Relaxed structures: AlAs/AlP on AlAs0.4375P0.5625(110)

Each layer is strained to the substrate's lattice, and an alloy is one quasirandom cell.

Bulk AlAs, strained in its (110) plane (AlAs), relaxed in r2SCAN+rVV10:
{"group": "Imm2", "cell": {"a": 3.926, "b": 4.058, "c": 5.552}, "sites": [["Al", "2a", 0, 0, 0.0027], ["As", "2b", 0, 0.5, 0.2473]]}

A superlattice of the two layers (16 Al, 8 As and 8 P atoms), relaxed in r2SCAN:
32
Lattice="3.9259 0 0 0 5.552 0 0 0 31.5405" pbc="T T T"
Al 0 0.043 0.99
As 1.963 4.162 1.01
As 0 1.389 3.034
Al 1.963 2.812 3.045
Al 0 0.033 5.067
As 1.963 4.167 5.075
As 0 1.39 7.098
Al 1.963 2.807 7.103
Al 0 0.031 9.127
As 1.963 4.166 9.132
As 0 1.391 11.155
Al 1.963 2.809 11.163
Al 0 0.036 13.185
As 1.963 4.165 13.196
As 0 1.386 15.22
Al 1.963 2.819 15.24
P 1.963 4.162 17.191
Al 0 5.513 17.209
P 0 1.382 19.107
Al 1.963 2.745 19.097
P 1.963 4.156 21.01
Al 0 5.525 21.018
P 0 1.381 22.931
Al 1.963 2.75 22.926
P 1.963 4.157 24.84
Al 0 5.526 24.845
P 0 1.38 26.76
Al 1.963 2.749 26.753
P 1.963 4.158 28.664
Al 0 5.521 28.674
P 0 1.386 30.58
Al 1.963 2.737 30.561
